Relaxed structures from a DFT study of CH4 adsorbed on Al/Rh-terminated RhAl(110)

They can include metastable forms and reference structures, such as a clean host or a free molecule. Learned potentials proposed many of the starting structures, and made any amorphous part.

A slab (Al32CH4Rh32), relaxed in rev-vdW-DF2 with the first 32 atoms held:
69
Lattice="10.3569 0 0 -3.4523 9.7646 0 0 0 25" pbc="T T F"
Rh 0.863 1.221 6
Al 3.452 1.221 6
Rh 6.042 1.221 6
Al 8.631 1.221 6
Al 0 3.662 6
Rh 2.589 3.662 6
Al 5.178 3.662 6
Rh 7.768 3.662 6
Rh -0.863 6.103 6
Al 1.726 6.103 6
Rh 4.315 6.103 6
Al 6.905 6.103 6
Al -1.726 8.544 6
Rh 0.863 8.544 6
Al 3.452 8.544 6
Rh 6.042 8.544 6
Al 0 0 8.114
Rh 2.589 0 8.114
Al 5.178 0 8.114
Rh 7.768 0 8.114
Rh -0.863 2.441 8.114
Al 1.726 2.441 8.114
Rh 4.315 2.441 8.114
Al 6.905 2.441 8.114
Al -1.726 4.882 8.114
Rh 0.863 4.882 8.114
Al 3.452 4.882 8.114
Rh 6.042 4.882 8.114
Rh -2.589 7.324 8.114
Al 0 7.324 8.114
Rh 2.589 7.324 8.114
Al 5.179 7.324 8.114
Rh 0.867 1.218 10.19
Al 3.453 1.222 10.25
Rh 6.042 1.221 10.186
Al 8.631 1.22 10.248
Al 0 3.662 10.248
Rh 2.59 3.662 10.186
Al 5.18 3.663 10.247
Rh 7.769 3.661 10.187
Rh -0.863 6.102 10.186
Al 1.726 6.103 10.248
Rh 4.314 6.104 10.187
Al 6.903 6.101 10.247
Al -1.727 8.543 10.25
Rh 0.86 8.546 10.19
Al 3.453 8.544 10.248
Rh 6.041 8.544 10.186
Rh 2.59 0 12.263
Rh 7.768 0 12.254
Rh -0.861 2.439 12.253
Rh 4.319 2.446 12.252
Rh 0.863 4.882 12.254
Rh 6.042 4.882 12.253
Rh 2.587 7.325 12.253
Rh 7.765 7.319 12.252
Al 5.187 0.004 12.428
Al 6.908 2.444 12.443
Al 1.727 2.451 12.428
Al 3.454 4.886 12.443
Al 8.629 4.878 12.443
Al -0.001 7.314 12.428
Al 5.176 7.321 12.443
Al 6.896 9.76 12.428
H -0.84 9.759 14.865
C 2.503 0.06 15.962
H 1.567 0.582 16.196
H 3.354 0.616 16.373
H -0.974 8.81 16.378

A slab (Al32CH4Rh32), relaxed in rev-vdW-DF2 with the first 32 atoms held:
69
Lattice="10.3569 0 0 -3.4523 9.7646 0 0 0 25" pbc="T T F"
Rh 0.863 1.221 6
Al 3.452 1.221 6
Rh 6.042 1.221 6
Al 8.631 1.221 6
Al 0 3.662 6
Rh 2.589 3.662 6
Al 5.178 3.662 6
Rh 7.768 3.662 6
Rh -0.863 6.103 6
Al 1.726 6.103 6
Rh 4.315 6.103 6
Al 6.905 6.103 6
Al -1.726 8.544 6
Rh 0.863 8.544 6
Al 3.452 8.544 6
Rh 6.042 8.544 6
Al 0 0 8.114
Rh 2.589 0 8.114
Al 5.178 0 8.114
Rh 7.768 0 8.114
Rh -0.863 2.441 8.114
Al 1.726 2.441 8.114
Rh 4.315 2.441 8.114
Al 6.905 2.441 8.114
Al -1.726 4.882 8.114
Rh 0.863 4.882 8.114
Al 3.452 4.882 8.114
Rh 6.042 4.882 8.114
Rh -2.589 7.324 8.114
Al 0 7.324 8.114
Rh 2.589 7.324 8.114
Al 5.179 7.324 8.114
Rh 0.865 1.219 10.188
Al 3.453 1.221 10.248
Rh 6.042 1.221 10.186
Al 8.631 1.221 10.248
Al 0 3.662 10.248
Rh 2.59 3.662 10.186
Al 5.179 3.663 10.248
Rh 7.768 3.661 10.187
Rh -0.863 6.103 10.187
Al 1.726 6.103 10.248
Rh 4.315 6.103 10.187
Al 6.904 6.102 10.248
Al -1.727 8.543 10.249
Rh 0.862 8.545 10.188
Al 3.453 8.544 10.248
Rh 6.041 8.544 10.186
Rh 7.768 0 12.254
Rh -0.861 2.44 12.254
Rh 4.317 2.444 12.251
Rh 0.863 4.882 12.254
Rh 6.042 4.882 12.253
Rh 2.588 7.324 12.254
Rh 7.766 7.321 12.253
Rh -0.864 9.763 12.255
Al 5.183 0.001 12.431
Al 1.726 2.446 12.429
Al 6.907 2.443 12.441
Al 3.453 4.885 12.442
Al 8.63 4.881 12.442
Al -0.001 7.319 12.435
Al 5.177 7.322 12.442
Al 6.9 9.762 12.434
H 2.537 0.008 15.279
H 3.479 1.448 15.773
C 2.609 0.824 16.012
H 1.698 1.434 15.964
H 2.718 0.404 17.019

A slab (Al32CH4Rh32), relaxed in rev-vdW-DF2 with the first 32 atoms held:
69
Lattice="10.3569 0 0 -3.4523 9.7646 0 0 0 25" pbc="T T F"
Rh 0.863 1.221 6
Al 3.452 1.221 6
Rh 6.042 1.221 6
Al 8.631 1.221 6
Al 0 3.662 6
Rh 2.589 3.662 6
Al 5.178 3.662 6
Rh 7.768 3.662 6
Rh -0.863 6.103 6
Al 1.726 6.103 6
Rh 4.315 6.103 6
Al 6.905 6.103 6
Al -1.726 8.544 6
Rh 0.863 8.544 6
Al 3.452 8.544 6
Rh 6.042 8.544 6
Al 0 0 8.114
Rh 2.589 0 8.114
Al 5.178 0 8.114
Rh 7.768 0 8.114
Rh -0.863 2.441 8.114
Al 1.726 2.441 8.114
Rh 4.315 2.441 8.114
Al 6.905 2.441 8.114
Al -1.726 4.882 8.114
Rh 0.863 4.882 8.114
Al 3.452 4.882 8.114
Rh 6.042 4.882 8.114
Rh -2.589 7.324 8.114
Al 0 7.324 8.114
Rh 2.589 7.324 8.114
Al 5.179 7.324 8.114
Rh 0.864 1.22 10.188
Al 3.452 1.221 10.248
Rh 6.042 1.221 10.186
Al 8.631 1.221 10.248
Al 0 3.662 10.248
Rh 2.589 3.662 10.186
Al 5.179 3.663 10.248
Rh 7.768 3.661 10.187
Rh -0.863 6.102 10.186
Al 1.726 6.103 10.248
Rh 4.315 6.103 10.187
Al 6.904 6.102 10.248
Al -1.727 8.543 10.248
Rh 0.862 8.545 10.187
Al 3.453 8.544 10.248
Rh 6.041 8.544 10.187
Rh 7.768 0 12.254
Rh -0.862 2.441 12.254
Rh 4.317 2.443 12.251
Rh 0.863 4.882 12.254
Rh 6.042 4.883 12.254
Rh 2.588 7.324 12.254
Rh 7.767 7.322 12.253
Rh -0.864 9.763 12.254
Al 5.183 0.001 12.429
Al 1.726 2.444 12.432
Al 6.906 2.443 12.442
Al 3.453 4.884 12.441
Al 8.63 4.881 12.442
Al -0.001 7.319 12.435
Al 5.177 7.322 12.442
Al 6.901 9.762 12.436
H -0.714 9.665 15.358
H 3.856 1.239 15.761
H 0.95 9.303 15.914
C 3.549 0.22 16.028
H 3.198 0.198 17.067

A slab (Al32CH4Rh32), relaxed in rev-vdW-DF2 with the first 32 atoms held:
69
Lattice="10.3569 0 0 -3.4523 9.7646 0 0 0 25" pbc="T T F"
Rh 0.863 1.221 6
Al 3.452 1.221 6
Rh 6.042 1.221 6
Al 8.631 1.221 6
Al 0 3.662 6
Rh 2.589 3.662 6
Al 5.178 3.662 6
Rh 7.768 3.662 6
Rh -0.863 6.103 6
Al 1.726 6.103 6
Rh 4.315 6.103 6
Al 6.905 6.103 6
Al -1.726 8.544 6
Rh 0.863 8.544 6
Al 3.452 8.544 6
Rh 6.042 8.544 6
Al 0 0 8.114
Rh 2.589 0 8.114
Al 5.178 0 8.114
Rh 7.768 0 8.114
Rh -0.863 2.441 8.114
Al 1.726 2.441 8.114
Rh 4.315 2.441 8.114
Al 6.905 2.441 8.114
Al -1.726 4.882 8.114
Rh 0.863 4.882 8.114
Al 3.452 4.882 8.114
Rh 6.042 4.882 8.114
Rh -2.589 7.324 8.114
Al 0 7.324 8.114
Rh 2.589 7.324 8.114
Al 5.179 7.324 8.114
Rh 0.863 1.22 10.187
Al 3.452 1.221 10.248
Rh 6.04 1.221 10.187
Al 8.63 1.22 10.248
Al -0.001 3.661 10.249
Rh 2.588 3.663 10.188
Al 5.179 3.662 10.248
Rh 7.767 3.662 10.187
Rh -0.862 6.102 10.188
Al 1.726 6.103 10.248
Rh 4.316 6.104 10.186
Al 6.904 6.103 10.248
Al -1.726 8.544 10.248
Rh 0.863 8.544 10.186
Al 3.453 8.546 10.247
Rh 6.042 8.543 10.187
Rh 2.589 0 12.254
Rh 7.768 0.001 12.253
Rh 4.314 2.442 12.254
Rh 9.492 2.439 12.254
Rh 0.861 4.881 12.255
Rh 6.041 4.883 12.254
Rh -2.588 7.323 12.253
Rh 2.591 7.327 12.251
Al 5.179 0.003 12.441
Al 1.725 2.436 12.435
Al 6.903 2.44 12.442
Al 3.457 4.884 12.429
Al 8.626 4.88 12.435
Al -0.001 7.328 12.429
Al 5.18 7.326 12.441
Al 6.904 9.763 12.442
H 0.878 4.975 15.262
H 1.834 6.416 15.725
H 2.475 4.774 16.046
C 1.568 5.39 16.011
H 1.084 5.392 16.995

A slab (Al32CH4Rh32), relaxed in rev-vdW-DF2 with the first 32 atoms held:
69
Lattice="10.3569 0 0 -3.4523 9.7646 0 0 0 25" pbc="T T F"
Rh 0.863 1.221 6
Al 3.452 1.221 6
Rh 6.042 1.221 6
Al 8.631 1.221 6
Al 0 3.662 6
Rh 2.589 3.662 6
Al 5.178 3.662 6
Rh 7.768 3.662 6
Rh -0.863 6.103 6
Al 1.726 6.103 6
Rh 4.315 6.103 6
Al 6.905 6.103 6
Al -1.726 8.544 6
Rh 0.863 8.544 6
Al 3.452 8.544 6
Rh 6.042 8.544 6
Al 0 0 8.114
Rh 2.589 0 8.114
Al 5.178 0 8.114
Rh 7.768 0 8.114
Rh -0.863 2.441 8.114
Al 1.726 2.441 8.114
Rh 4.315 2.441 8.114
Al 6.905 2.441 8.114
Al -1.726 4.882 8.114
Rh 0.863 4.882 8.114
Al 3.452 4.882 8.114
Rh 6.042 4.882 8.114
Rh -2.589 7.324 8.114
Al 0 7.324 8.114
Rh 2.589 7.324 8.114
Al 5.179 7.324 8.114
Rh 0.863 1.22 10.186
Al 3.452 1.22 10.248
Rh 6.041 1.221 10.187
Al 8.63 1.22 10.248
Al -0.001 3.661 10.249
Rh 2.588 3.663 10.188
Al 5.179 3.662 10.248
Rh 7.767 3.662 10.187
Rh -0.862 6.102 10.188
Al 1.726 6.103 10.248
Rh 4.316 6.103 10.186
Al 6.905 6.103 10.249
Al -1.726 8.544 10.248
Rh 0.863 8.544 10.186
Al 3.453 8.546 10.248
Rh 6.042 8.543 10.187
Rh 2.589 0 12.254
Rh 7.768 0 12.254
Rh 4.314 2.442 12.254
Rh 9.492 2.439 12.254
Rh 0.862 4.881 12.256
Rh 6.042 4.883 12.254
Rh -2.588 7.323 12.254
Rh 2.591 7.326 12.251
Al 5.179 0.002 12.441
Al 1.725 2.436 12.434
Al 6.903 2.44 12.443
Al 3.458 4.884 12.428
Al 8.627 4.88 12.435
Al 0 7.328 12.431
Al 5.18 7.325 12.442
Al 6.904 9.763 12.443
H 0.935 4.822 15.253
H 2.027 6.152 15.743
H 2.524 4.448 15.988
C 1.676 5.144 15.998
H 1.217 5.151 16.994
